Relaxed structures from a DFT study of C on O's site next to Ta on Hf's site in HfO2 (Pca21); at a 4-fold site of O

They can include metastable forms, forms that only their symmetry keeps from distorting, and reference structures, such as a clean host or a free molecule. Many lattices were held, and may come from another functional. Learned potentials proposed many of the starting structures, and made any amorphous part.

A supercell with the defect (1 C, 31 Hf, 63 O and 1 Ta atoms, charge -1), relaxed in HSE06:
96
Lattice="10.4922 0 0 0 5.0301 10.1176 5.2461 -10.0602 0" pbc="T T T"
Hf 5.422 -8.891 0.006
Hf 13.28 -6.223 0.004
Hf 10.661 -3.868 0.003
Hf 2.795 -1.186 0.003
Hf 8.036 -1.176 0.003
O 6.653 -0.18 1.243
O 6.666 -5.218 1.341
O 11.901 -5.224 1.261
O 4.032 -4.863 1.263
O 9.274 -4.841 1.273
O 1.409 -0.203 1.276
O 4.031 0.177 1.268
O 9.284 0.186 1.268
O 5.938 -7.894 1.824
O 11.194 -7.886 1.8
O 13.833 -7.213 1.794
O 11.198 -2.868 1.817
O 5.967 -2.849 1.829
O 3.329 -2.185 1.803
O 8.573 -2.165 1.82
O 8.574 -7.208 1.852
Hf 5.079 -6.196 2.549
Hf 10.303 -6.211 2.539
Hf 12.94 -3.869 2.535
Hf 5.073 -1.182 2.527
Hf 10.329 -1.175 2.53
Hf 2.443 1.177 2.54
Hf 7.698 1.167 2.515
Hf 7.691 -3.845 2.557
O 6.438 -5.205 3.84
O 11.694 -5.212 3.793
O 3.827 -4.846 3.809
O 9.07 -4.839 3.809
O 1.203 -0.181 3.802
O 6.461 -0.182 3.752
O 3.831 0.193 3.815
O 9.082 0.191 3.788
O 7.159 -7.879 4.347
O 12.412 -7.885 4.307
O 9.781 -7.187 4.347
O 15.033 -7.202 4.346
O 12.412 -2.852 4.331
O 4.545 -2.171 4.33
O 9.793 -2.176 4.33
O 7.158 -2.857 4.37
Hf 5.426 1.175 5.038
Hf 8.036 -6.191 5.081
Hf 13.289 -6.225 5.092
Hf 10.668 -3.859 5.07
Hf 5.409 -3.839 5.095
Hf 2.81 -1.195 5.088
Hf 8.054 -1.172 5.05
Hf 10.666 1.175 5.066
O 6.642 -0.188 6.237
O 11.926 -5.189 6.319
O 9.299 -4.854 6.334
O 14.546 -4.837 6.337
O 11.924 -0.165 6.323
O 9.285 0.167 6.315
O 6.671 -5.159 6.353
O 4.098 0.178 6.372
O 3.298 -2.179 6.846
O 5.978 2.208 6.799
O 5.931 -2.774 6.938
O 11.191 -2.849 6.863
O 8.575 -2.178 6.854
O 0.71 2.179 6.869
O 3.323 2.853 6.862
O 8.582 2.868 6.879
Hf 10.332 -6.222 7.594
Hf 15.549 -6.217 7.608
Hf 7.704 -3.831 7.637
Hf 12.953 -3.839 7.596
Hf 10.321 -1.169 7.596
Hf 7.651 1.107 7.614
Hf 2.454 1.175 7.599
Ta 5.155 -1.089 7.666
O 11.682 -5.204 8.845
C 6.446 -0.27 8.83
O 3.794 0.134 8.84
O 6.449 -5.231 8.864
O 9.075 -4.857 8.856
O 14.311 -4.858 8.855
O 11.708 -0.2 8.854
O 9.141 0.225 8.855
O 4.508 -2.223 9.324
O 12.392 -2.866 9.404
O 9.771 -2.178 9.371
O 1.915 2.157 9.398
O 7.149 2.217 9.383
O 4.517 2.832 9.362
O 9.799 2.87 9.425
O 7.2 -2.938 9.487
Hf 10.647 -3.857 10.114
Hf 8.024 -1.143 10.108
Hf 5.438 1.136 10.11

A supercell with the defect (1 C, 31 Hf, 63 O and 1 Ta atoms, charge -1), relaxed in PBEsol:
96
Lattice="10.4922 0 0 0 5.0301 10.1176 5.2461 -10.0602 0" pbc="T T T"
O 6.638 -0.195 1.245
O 6.652 -5.231 1.338
O 11.887 -5.238 1.264
O 4.019 -4.851 1.265
O 9.262 -4.828 1.275
O 1.396 -0.216 1.277
O 4.017 0.189 1.269
O 9.27 0.198 1.268
O 5.93 -7.908 1.834
O 11.186 -7.9 1.812
O 13.826 -7.2 1.805
O 5.959 -2.863 1.837
O 11.191 -2.882 1.829
O 3.322 -2.174 1.812
O 8.565 -2.153 1.828
O 8.567 -7.195 1.861
Hf 5.077 -6.194 2.54
Hf 10.303 -6.204 2.531
Hf 7.69 -3.85 2.547
Hf 12.941 -3.875 2.526
Hf 5.072 -1.18 2.518
Hf 10.328 -1.171 2.52
Hf 2.441 1.172 2.528
Hf 7.697 1.162 2.503
O 6.454 -5.218 3.839
O 11.71 -5.227 3.798
O 3.841 -4.834 3.812
O 9.086 -4.826 3.811
O 1.219 -0.196 3.805
O 6.477 -0.196 3.754
O 3.843 0.203 3.813
O 9.098 0.205 3.787
O 12.422 -7.898 4.316
O 12.423 -2.865 4.344
O 4.553 -2.157 4.342
O 9.801 -2.164 4.338
O 7.168 -7.893 4.356
O 9.788 -7.174 4.356
O 15.041 -7.188 4.358
O 7.166 -2.87 4.378
Hf 8.055 -1.168 5.038
Hf 5.427 1.173 5.023
Hf 8.037 -6.187 5.072
Hf 13.288 -6.221 5.086
Hf 10.669 -3.863 5.062
Hf 5.409 -3.846 5.083
Hf 2.809 -1.187 5.078
Hf 10.666 1.17 5.057
O 6.617 -0.211 6.239
O 11.909 -5.2 6.324
O 9.283 -4.839 6.338
O 14.529 -4.822 6.339
O 11.905 -0.178 6.325
O 9.265 0.183 6.315
O 6.654 -5.172 6.355
O 4.079 0.198 6.367
O 5.971 2.195 6.8
O 11.187 -2.858 6.871
O 5.924 -2.79 6.943
O 3.297 -2.153 6.87
O 8.568 -2.166 6.858
O 0.701 2.166 6.878
O 3.314 2.868 6.872
O 8.57 2.879 6.894
Hf 10.332 -6.218 7.584
Hf 15.548 -6.212 7.599
Hf 7.703 -3.835 7.627
Hf 12.952 -3.841 7.59
Hf 10.318 -1.162 7.584
Ta 5.149 -1.088 7.641
Hf 7.645 1.098 7.603
Hf 2.452 1.172 7.59
O 11.697 -5.215 8.846
C 6.456 -0.281 8.83
O 3.81 0.15 8.842
O 6.464 -5.243 8.865
O 9.089 -4.845 8.857
O 14.326 -4.845 8.856
O 11.721 -0.212 8.855
O 9.152 0.237 8.855
O 4.516 -2.211 9.336
O 12.401 -2.879 9.416
O 9.78 -2.167 9.375
O 1.924 2.145 9.407
O 7.153 2.206 9.387
O 4.526 2.843 9.369
O 9.808 2.882 9.435
O 7.209 -2.945 9.495
Hf 5.423 -3.864 10.114
Hf 10.648 -3.861 10.106
Hf 13.285 -1.189 10.111
Hf 8.03 -1.139 10.1
Hf 5.441 1.128 10.1
Hf 10.665 1.159 10.113
Hf 2.799 3.849 10.111
Hf 8.037 3.858 10.109

A supercell with the defect (1 C, 31 Hf, 63 O and 1 Ta atoms, charge -1), relaxed in RPBE:
96
Lattice="10.4922 0 0 0 5.0301 10.1176 5.2461 -10.0602 0" pbc="T T T"
O 6.622 -0.211 1.235
O 11.872 -5.252 1.254
O 6.637 -5.247 1.323
O 4.004 -4.837 1.255
O 9.246 -4.812 1.262
O 1.382 -0.231 1.264
O 4.002 0.203 1.257
O 9.255 0.213 1.255
O 11.167 -7.918 1.834
O 13.808 -7.181 1.829
O 3.307 -2.157 1.83
O 5.913 -7.927 1.855
O 8.55 -7.176 1.883
O 5.941 -2.883 1.857
O 11.175 -2.9 1.853
O 8.548 -2.134 1.85
Hf 5.075 -6.193 2.533
Hf 10.304 -6.2 2.522
Hf 7.691 -3.854 2.536
Hf 12.943 -3.877 2.518
Hf 5.072 -1.178 2.508
Hf 10.328 -1.169 2.511
Hf 2.443 1.169 2.519
Hf 7.696 1.16 2.494
O 6.494 -0.212 3.744
O 6.47 -5.233 3.825
O 11.727 -5.243 3.789
O 3.858 -4.82 3.801
O 9.103 -4.811 3.798
O 1.238 -0.213 3.794
O 3.858 0.215 3.799
O 9.114 0.22 3.774
O 7.194 2.143 4.337
O 9.805 -7.156 4.376
O 15.058 -7.17 4.382
O 7.184 -2.889 4.397
O 12.441 -2.883 4.367
O 4.569 -2.14 4.361
O 9.819 -2.145 4.359
O 1.939 2.148 4.378
Hf 8.055 -1.166 5.027
Hf 5.426 1.172 5.014
Hf 10.666 1.167 5.048
Hf 8.037 -6.185 5.063
Hf 13.287 -6.218 5.079
Hf 10.67 -3.864 5.053
Hf 5.409 -3.849 5.071
Hf 2.811 -1.183 5.072
O 6.597 -0.232 6.229
O 6.637 -5.19 6.343
O 11.893 -5.214 6.315
O 9.265 -4.822 6.326
O 14.513 -4.807 6.327
O 11.888 -0.193 6.314
O 9.247 0.199 6.302
O 4.061 0.216 6.353
O 5.956 2.179 6.817
O 11.172 -2.874 6.892
O 3.285 -2.13 6.897
O 8.554 -2.149 6.876
O 0.683 2.147 6.899
O 3.297 2.887 6.893
O 8.552 2.896 6.916
O 5.909 -2.809 6.961
Hf 10.331 -6.214 7.575
Hf 15.549 -6.209 7.589
Hf 7.702 -3.838 7.614
Hf 12.953 -3.84 7.582
Hf 10.316 -1.159 7.576
Ta 5.154 -1.084 7.632
Hf 7.645 1.096 7.595
Hf 2.451 1.169 7.581
O 11.714 -5.229 8.836
O 9.105 -4.83 8.843
O 14.343 -4.83 8.844
C 6.466 -0.289 8.819
O 11.735 -0.226 8.844
O 3.823 0.166 8.833
O 9.163 0.251 8.84
O 6.48 -5.256 8.851
O 12.418 -2.898 9.439
O 4.529 -2.195 9.363
O 9.798 -2.148 9.397
O 1.941 2.128 9.428
O 7.172 2.186 9.411
O 4.545 2.86 9.387
O 7.226 -2.96 9.513
O 9.826 2.901 9.457
Hf 5.423 -3.867 10.105
Hf 10.647 -3.862 10.097
Hf 13.285 -1.186 10.103
Hf 8.026 -1.138 10.09
Hf 5.441 1.123 10.089
Hf 10.665 1.159 10.106
Hf 2.801 3.851 10.1
Hf 8.037 3.862 10.1

A supercell with the defect (1 C, 31 Hf, 63 O and 1 Ta atoms, charge -1), relaxed in r2SCAN:
96
Lattice="10.4922 0 0 0 5.0301 10.1176 5.2461 -10.0602 0" pbc="T T T"
O 6.641 -0.192 1.242
O 6.656 -5.229 1.337
O 11.889 -5.235 1.261
O 4.021 -4.854 1.262
O 9.264 -4.831 1.27
O 1.399 -0.214 1.273
O 4.019 0.187 1.265
O 9.272 0.196 1.264
O 5.931 -7.904 1.833
O 11.187 -7.896 1.812
O 13.826 -7.203 1.807
O 5.961 -2.859 1.84
O 11.192 -2.878 1.83
O 3.324 -2.177 1.811
O 8.566 -2.156 1.83
O 8.567 -7.198 1.861
Hf 5.077 -6.194 2.543
Hf 10.304 -6.205 2.533
Hf 12.942 -3.873 2.529
Hf 7.692 -3.85 2.55
Hf 5.072 -1.179 2.52
Hf 10.328 -1.172 2.523
Hf 2.443 1.172 2.531
Hf 7.698 1.164 2.507
O 6.451 -5.215 3.836
O 11.707 -5.224 3.793
O 3.84 -4.836 3.807
O 9.084 -4.829 3.806
O 1.217 -0.193 3.8
O 6.475 -0.194 3.75
O 3.842 0.202 3.81
O 9.095 0.202 3.784
O 12.42 -7.894 4.316
O 12.421 -2.861 4.342
O 4.552 -2.16 4.342
O 9.801 -2.166 4.34
O 7.167 -7.89 4.356
O 9.788 -7.178 4.357
O 15.04 -7.192 4.359
O 7.166 -2.867 4.379
Hf 8.054 -1.168 5.041
Hf 5.427 1.174 5.029
Hf 8.036 -6.188 5.074
Hf 13.287 -6.22 5.086
Hf 10.669 -3.861 5.064
Hf 5.409 -3.843 5.086
Hf 2.809 -1.188 5.081
Hf 10.666 1.171 5.06
O 6.626 -0.203 6.234
O 11.913 -5.198 6.319
O 9.285 -4.842 6.332
O 14.532 -4.826 6.334
O 11.909 -0.177 6.321
O 9.27 0.18 6.312
O 6.657 -5.171 6.351
O 4.082 0.192 6.365
O 5.972 2.2 6.804
O 11.186 -2.857 6.874
O 5.926 -2.787 6.945
O 3.294 -2.163 6.863
O 8.568 -2.169 6.861
O 0.703 2.169 6.879
O 3.315 2.864 6.872
O 8.573 2.876 6.89
Hf 10.332 -6.217 7.586
Hf 15.55 -6.213 7.6
Hf 7.704 -3.836 7.628
Hf 12.954 -3.841 7.591
Hf 10.318 -1.164 7.588
Hf 7.651 1.105 7.605
Hf 2.453 1.171 7.593
Ta 5.152 -1.088 7.653
O 11.695 -5.214 8.843
C 6.451 -0.276 8.827
O 3.803 0.145 8.84
O 6.462 -5.241 8.861
O 9.088 -4.847 8.853
O 14.324 -4.849 8.852
O 11.717 -0.21 8.851
O 9.15 0.234 8.85
O 4.511 -2.218 9.337
O 12.399 -2.876 9.416
O 9.779 -2.169 9.379
O 1.922 2.148 9.408
O 7.156 2.208 9.392
O 4.525 2.84 9.369
O 9.807 2.879 9.435
O 7.208 -2.944 9.495
Hf 5.423 -3.864 10.117
Hf 10.648 -3.86 10.108
Hf 13.28 -1.189 10.114
Hf 8.026 -1.141 10.103
Hf 5.439 1.133 10.105
Hf 10.663 1.16 10.115
Hf 2.797 3.848 10.113
Hf 8.036 3.858 10.112
